Relaxed structures from a DFT study of these cases:
- the reaction Hf(OCH3)3* + CH3OH(g) → Hf(OCH3)4* + H* (on O) at a top Hf atom (originally bonded to 5 O) on bare amorphous HfO2
- the reaction Hf(OCH3)4* + 4 H* (on O) → Hf vacancy holding 4 H + Hf(OCH3)4(g) at a top Hf atom (originally bonded to 5 O) on bare amorphous HfO2
- the reaction Hf* + 4 CH3OH(g) → Hf vacancy holding 4 H + Hf(OCH3)4(g) at a top Hf atom (originally bonded to 5 O) on bare amorphous HfO2
- a top Hf atom (originally bonded to 5 O) carrying 3 OCH3 (the surface has 3 H on its O atoms) on bare amorphous HfO2
- a top Hf atom (originally bonded to 5 O) carrying 4 OCH3 (the surface has 4 H on its O atoms) on bare amorphous HfO2

They can include metastable forms and reference structures, such as a clean host or a free molecule. Learned potentials proposed many of the starting structures, and made any amorphous part.

A slab (C4H22Hf28O63), relaxed in r2SCAN+rVV10 with the first 49 atoms held:
117
Lattice="11.0452 0 0 -0.3012 10.8186 0 0 0 30" pbc="T T F"
H 3.936 6.808 6
O 4.147 7.473 6.655
H 0.503 1.544 7.021
H 2.618 3.776 7.005
O 1.034 0.885 7.479
O 1.971 3.436 7.627
H 6.892 8.544 7.691
O 1.544 9.102 7.87
O 9.528 8.735 8.066
Hf 3.057 7.979 8.209
H 4.377 10.627 8.22
O 2.018 6.307 8.3
O 4.565 9.685 8.312
O 6.901 8.257 8.61
Hf -0.088 9.996 8.559
O 10.165 4.413 8.75
Hf 2.333 1.742 8.914
O 4.261 1.958 8.916
Hf 1.026 4.792 8.981
H 6.879 6.044 8.958
O 9.872 0.572 9.287
O 6.962 5.309 9.578
O 7.571 2.533 9.751
Hf 8.725 8.243 9.782
O 1.72 0.124 9.932
Hf 5.617 9.168 10.042
O 1.548 3.061 10.13
Hf 8.717 4.309 10.109
O 3.958 7.954 10.117
Hf 5.618 2.347 10.356
O 9.403 6.454 10.389
O 10.53 9.066 10.431
O 5.564 0.263 10.567
Hf 8.797 1.012 10.78
O 7.66 9.826 10.836
O 0.983 5.385 10.872
O 5.046 4.194 10.951
O 6.887 7.56 10.973
O 9.74 2.813 11.216
Hf 6.206 5.764 11.69
O 1.466 8.172 11.661
Hf 0.733 10.249 11.7
Hf -0.152 6.857 11.828
Hf 0.517 3.438 11.92
O 7.726 4.499 11.956
O 4.279 2.079 12.061
O 6.846 1.814 12.203
Hf 3.387 7.977 12.179
O 5.192 9.052 12.168
O 9.913 0.151 12.287
O 0.953 1.463 12.344
O 4.196 6.144 12.324
Hf 5.177 0.289 12.617
O 10.364 5.034 12.627
O 2.839 10.222 12.551
Hf 7.365 8.704 12.728
Hf 4.003 3.926 12.796
O 9.356 8.092 12.769
O 2.067 3.976 13.145
O 6.74 6.884 13.425
Hf 7.494 3.161 13.641
O 6.693 10.431 13.571
O 5.793 4.415 13.663
O 0.488 9.843 13.696
O 0.366 6.958 13.886
Hf 10.725 1.016 13.983
H 4.134 6.159 14.009
O -0.08 3.084 14.248
O 2.906 8.131 14.207
O 8.711 1.629 14.398
O 4.545 0.199 14.534
O 8.515 4.713 14.639
Hf 10.563 5.214 14.612
Hf 10.22 8.511 14.683
Hf 2.372 10.077 14.717
O 3.831 2.955 14.814
O 3.799 5.646 14.775
O 7.985 8.629 14.902
O 1.516 1.065 14.997
Hf 1.854 3.063 15.167
Hf 7.679 6.482 15.157
Hf 7.712 10.722 15.241
O 6.378 2.68 15.34
O 9.714 10.427 15.405
O 1.209 4.975 15.65
O 9.636 6.783 15.706
Hf 5.093 4.393 15.855
Hf 2.457 6.82 16.007
O 0.995 8.81 15.972
Hf 5.115 1.26 16.131
O 6.451 5.726 16.405
O 6.682 0.195 16.631
O 3.363 0.232 16.7
O 3.704 8.17 16.723
O 3.703 5.357 17.13
H 2.663 0.709 17.167
O 2.018 2.784 17.191
H 0.342 10.361 17.188
C 0.656 9.319 17.283
O 4.736 2.885 17.374
H 3.774 2.919 17.594
H 1.66 3.501 17.725
O 1.384 6.752 17.663
H -0.161 8.729 17.703
H 0.103 5.146 17.865
C 4.374 8.434 17.923
H 1.519 9.23 17.938
H 4.869 9.406 17.875
H 5.14 7.672 18.107
C 0.527 5.989 18.434
C 3.776 5.309 18.547
H 10.725 6.589 18.795
H 3.681 8.442 18.776
H 3.262 4.425 18.941
H 4.819 5.265 18.873
H 3.303 6.194 18.968
H 1.035 5.578 19.319

A slab (C4H22Hf28O63), relaxed in r2SCAN+rVV10 with the first 49 atoms held:
117
Lattice="11.0452 0 0 -0.3012 10.8186 0 0 0 30" pbc="T T F"
H 3.936 6.808 6
O 4.147 7.473 6.655
H 0.503 1.544 7.021
H 2.618 3.776 7.005
O 1.034 0.885 7.479
O 1.971 3.436 7.627
H 6.892 8.544 7.691
O 1.544 9.102 7.87
O 9.528 8.735 8.066
Hf 3.057 7.979 8.209
H 4.377 10.627 8.22
O 2.018 6.307 8.3
O 4.565 9.685 8.312
O 6.901 8.257 8.61
Hf -0.088 9.996 8.559
O 10.165 4.413 8.75
Hf 2.333 1.742 8.914
O 4.261 1.958 8.916
Hf 1.026 4.792 8.981
H 6.879 6.044 8.958
O 9.872 0.572 9.287
O 6.962 5.309 9.578
O 7.571 2.533 9.751
Hf 8.725 8.243 9.782
O 1.72 0.124 9.932
Hf 5.617 9.168 10.042
O 1.548 3.061 10.13
Hf 8.717 4.309 10.109
O 3.958 7.954 10.117
Hf 5.618 2.347 10.356
O 9.403 6.454 10.389
O 10.53 9.066 10.431
O 5.564 0.263 10.567
Hf 8.797 1.012 10.78
O 7.66 9.826 10.836
O 0.983 5.385 10.872
O 5.046 4.194 10.951
O 6.887 7.56 10.973
O 9.74 2.813 11.216
Hf 6.206 5.764 11.69
O 1.466 8.172 11.661
Hf 0.733 10.249 11.7
Hf -0.152 6.857 11.828
Hf 0.517 3.438 11.92
O 7.726 4.499 11.956
O 4.279 2.079 12.061
O 6.846 1.814 12.203
Hf 3.387 7.977 12.179
O 5.192 9.052 12.168
O 9.925 0.156 12.28
O 4.194 6.145 12.329
O 0.975 1.463 12.366
O 2.833 10.202 12.527
Hf 5.189 0.305 12.624
O 10.364 5.039 12.629
Hf 7.359 8.701 12.739
Hf 4.022 3.942 12.799
O 9.358 8.093 12.78
O 2.066 3.992 13.138
O 6.732 6.884 13.429
Hf 7.488 3.142 13.642
O 6.672 10.423 13.598
O 5.804 4.409 13.667
O 0.478 9.848 13.701
O 0.374 6.95 13.898
Hf 10.72 1.003 13.989
H 4.185 6.212 14.13
O -0.084 3.082 14.202
O 2.971 8.166 14.265
O 8.732 1.615 14.4
O 4.454 0.364 14.483
O 8.521 4.694 14.643
Hf 10.555 5.213 14.616
Hf 10.216 8.497 14.695
Hf 2.369 10.09 14.663
O 3.804 3.014 14.77
O 3.816 5.67 14.848
O 7.976 8.621 14.911
O 1.499 1.081 15.062
Hf 1.847 3.087 15.072
Hf 7.656 6.448 15.161
O 6.361 2.568 15.266
Hf 7.709 10.72 15.259
O 9.711 10.412 15.41
O 1.201 4.914 15.672
O 9.619 6.768 15.702
Hf 5.074 4.299 15.921
O 1.023 8.784 15.982
Hf 2.455 6.787 16.098
Hf 5.121 1.206 16.209
O 6.45 5.667 16.41
O 6.701 0.141 16.681
O 3.163 10.701 16.693
O 3.692 8.058 17.004
H 3.34 9.82 17.091
O 2.205 2.566 17.203
O 3.632 5.274 17.17
H 0.386 10.345 17.194
H 2.138 1.598 17.255
O 4.714 2.812 17.301
C 0.616 9.283 17.276
H 3.205 2.75 17.424
O 1.259 6.683 17.645
H 10.774 8.741 17.616
H 5.398 8.882 17.803
H 0.291 4.897 18.008
H 5.243 7.126 18.005
C 4.69 8.068 17.998
H 1.405 9.112 18.005
C 0.387 5.918 18.403
H 10.432 6.371 18.42
C 3.528 5.106 18.581
H 2.752 4.377 18.824
H 4.478 4.758 18.988
H 3.259 6.057 19.041
H 4.251 8.226 18.991
H 0.736 5.84 19.441

A slab (C4H22Hf28O63), relaxed in r2SCAN+rVV10 with the first 49 atoms held:
117
Lattice="11.0452 0 0 -0.3012 10.8186 0 0 0 30" pbc="T T F"
H 3.936 6.808 6
O 4.147 7.473 6.655
H 0.503 1.544 7.021
H 2.618 3.776 7.005
O 1.034 0.885 7.479
O 1.971 3.436 7.627
H 6.892 8.544 7.691
O 1.544 9.102 7.87
O 9.528 8.735 8.066
Hf 3.057 7.979 8.209
H 4.377 10.627 8.22
O 2.018 6.307 8.3
O 4.565 9.685 8.312
O 6.901 8.257 8.61
Hf -0.088 9.996 8.559
O 10.165 4.413 8.75
Hf 2.333 1.742 8.914
O 4.261 1.958 8.916
Hf 1.026 4.792 8.981
H 6.879 6.044 8.958
O 9.872 0.572 9.287
O 6.962 5.309 9.578
O 7.571 2.533 9.751
Hf 8.725 8.243 9.782
O 1.72 0.124 9.932
Hf 5.617 9.168 10.042
O 1.548 3.061 10.13
Hf 8.717 4.309 10.109
O 3.958 7.954 10.117
Hf 5.618 2.347 10.356
O 9.403 6.454 10.389
O 10.53 9.066 10.431
O 5.564 0.263 10.567
Hf 8.797 1.012 10.78
O 7.66 9.826 10.836
O 0.983 5.385 10.872
O 5.046 4.194 10.951
O 6.887 7.56 10.973
O 9.74 2.813 11.216
Hf 6.206 5.764 11.69
O 1.466 8.172 11.661
Hf 0.733 10.249 11.7
Hf -0.152 6.857 11.828
Hf 0.517 3.438 11.92
O 7.726 4.499 11.956
O 4.279 2.079 12.061
O 6.846 1.814 12.203
Hf 3.387 7.977 12.179
O 5.192 9.052 12.168
O 9.912 0.151 12.287
O 0.952 1.463 12.343
O 4.197 6.145 12.324
Hf 5.178 0.29 12.617
O 10.364 5.034 12.627
O 2.838 10.222 12.551
Hf 7.366 8.704 12.729
Hf 4.003 3.926 12.797
O 9.356 8.092 12.769
O 2.067 3.977 13.143
O 6.74 6.884 13.426
Hf 7.493 3.161 13.642
O 6.694 10.43 13.571
O 5.793 4.415 13.663
O 0.486 9.843 13.695
O 0.367 6.958 13.888
Hf 10.724 1.016 13.983
H 4.137 6.162 14.011
O -0.08 3.084 14.247
O 2.906 8.132 14.207
O 8.711 1.629 14.398
O 4.545 0.202 14.533
O 8.515 4.712 14.64
Hf 10.563 5.214 14.612
Hf 10.22 8.511 14.684
Hf 2.371 10.079 14.715
O 3.83 2.958 14.812
O 3.8 5.649 14.776
O 7.986 8.629 14.902
O 1.517 1.064 14.994
Hf 1.853 3.063 15.166
Hf 7.679 6.481 15.157
Hf 7.712 10.721 15.242
O 6.377 2.677 15.34
O 9.714 10.427 15.405
O 1.21 4.974 15.649
O 9.636 6.782 15.707
Hf 5.09 4.393 15.857
Hf 2.455 6.822 16.006
O 0.996 8.814 15.971
Hf 5.117 1.257 16.134
O 6.45 5.725 16.405
O 6.683 0.192 16.632
O 3.363 0.229 16.699
O 3.705 8.165 16.727
O 3.697 5.353 17.13
H 2.663 0.703 17.167
O 2.017 2.776 17.189
H 0.349 10.366 17.187
C 0.657 9.323 17.281
O 4.735 2.883 17.375
H 3.773 2.913 17.595
H 1.66 3.489 17.728
O 1.376 6.754 17.658
H -0.165 8.737 17.699
H 0.128 5.123 17.864
C 4.38 8.426 17.924
H 1.517 9.228 17.939
H 4.875 9.398 17.877
H 5.147 7.662 18.104
C 0.506 5.997 18.42
C 3.758 5.303 18.548
H 10.674 6.586 18.723
H 3.691 8.431 18.78
H 3.226 4.426 18.936
H 4.797 5.244 18.883
H 3.293 6.193 18.966
H 0.987 5.631 19.338

A slab (C4H22Hf28O63), relaxed in r2SCAN+rVV10 with the first 49 atoms held:
117
Lattice="11.0452 0 0 -0.3012 10.8186 0 0 0 30" pbc="T T F"
H 3.936 6.808 6
O 4.147 7.473 6.655
H 0.503 1.544 7.021
H 2.618 3.776 7.005
O 1.034 0.885 7.479
O 1.971 3.436 7.627
H 6.892 8.544 7.691
O 1.544 9.102 7.87
O 9.528 8.735 8.066
Hf 3.057 7.979 8.209
H 4.377 10.627 8.22
O 2.018 6.307 8.3
O 4.565 9.685 8.312
O 6.901 8.257 8.61
Hf -0.088 9.996 8.559
O 10.165 4.413 8.75
Hf 2.333 1.742 8.914
O 4.261 1.958 8.916
Hf 1.026 4.792 8.981
H 6.879 6.044 8.958
O 9.872 0.572 9.287
O 6.962 5.309 9.578
O 7.571 2.533 9.751
Hf 8.725 8.243 9.782
O 1.72 0.124 9.932
Hf 5.617 9.168 10.042
O 1.548 3.061 10.13
Hf 8.717 4.309 10.109
O 3.958 7.954 10.117
Hf 5.618 2.347 10.356
O 9.403 6.454 10.389
O 10.53 9.066 10.431
O 5.564 0.263 10.567
Hf 8.797 1.012 10.78
O 7.66 9.826 10.836
O 0.983 5.385 10.872
O 5.046 4.194 10.951
O 6.887 7.56 10.973
O 9.74 2.813 11.216
Hf 6.206 5.764 11.69
O 1.466 8.172 11.661
Hf 0.733 10.249 11.7
Hf -0.152 6.857 11.828
Hf 0.517 3.438 11.92
O 7.726 4.499 11.956
O 4.279 2.079 12.061
O 6.846 1.814 12.203
Hf 3.387 7.977 12.179
O 5.192 9.052 12.168
O 9.904 0.136 12.284
O 0.955 1.446 12.33
O 4.165 6.139 12.274
O 2.827 10.237 12.549
Hf 5.175 0.308 12.608
O 10.319 5.028 12.576
Hf 7.368 8.717 12.721
Hf 3.987 4.011 12.811
O 9.377 8.089 12.799
O 2.035 3.979 13.194
O 6.739 6.905 13.409
Hf 7.461 3.16 13.628
O 6.706 10.438 13.561
O 5.774 4.449 13.654
O 0.494 9.838 13.699
O 0.378 6.893 13.91
Hf 10.702 1.016 13.957
O 10.949 3.073 14.14
O 3.037 8.206 14.266
O 8.711 1.636 14.391
O 4.575 0.183 14.529
O 8.468 4.733 14.619
Hf 10.448 5.173 14.56
Hf 10.25 8.492 14.693
Hf 2.376 10.158 14.688
O 3.846 2.857 14.817
O 3.525 5.418 14.884
O 7.984 8.639 14.91
O 1.492 1.097 14.994
Hf 1.864 3.049 15.144
Hf 7.646 6.52 15.144
Hf 7.721 10.729 15.233
O 6.379 2.712 15.313
O 9.729 10.419 15.404
O 9.616 6.776 15.697
Hf 5.01 4.43 15.839
O 0.716 4.589 15.989
Hf 2.846 6.988 15.974
O 1.11 8.843 15.967
Hf 5.119 1.318 16.099
O 6.393 5.783 16.361
O 6.704 0.259 16.614
O 3.37 0.244 16.669
H 0.967 5.361 16.656
O 3.912 8.233 16.956
H 2.694 0.77 17.122
O 2.203 2.743 17.185
O 3.859 5.483 17.273
O 1.335 6.522 17.291
C 0.756 9.277 17.291
H 0.397 10.308 17.257
O 4.769 2.925 17.376
H 3.796 2.945 17.594
H -0.037 8.637 17.686
H 5.34 9.506 17.692
H 1.62 3.24 17.763
C 4.876 8.549 17.924
H 1.627 9.212 17.944
H 5.652 7.779 17.954
C 4.201 5.553 18.64
C 1.047 6.362 18.655
H 5.286 5.617 18.77
H -0.038 6.349 18.806
H 4.413 8.617 18.915
H 1.463 5.424 19.042
H 3.746 6.43 19.104
H 3.847 4.66 19.166
H 1.468 7.182 19.246
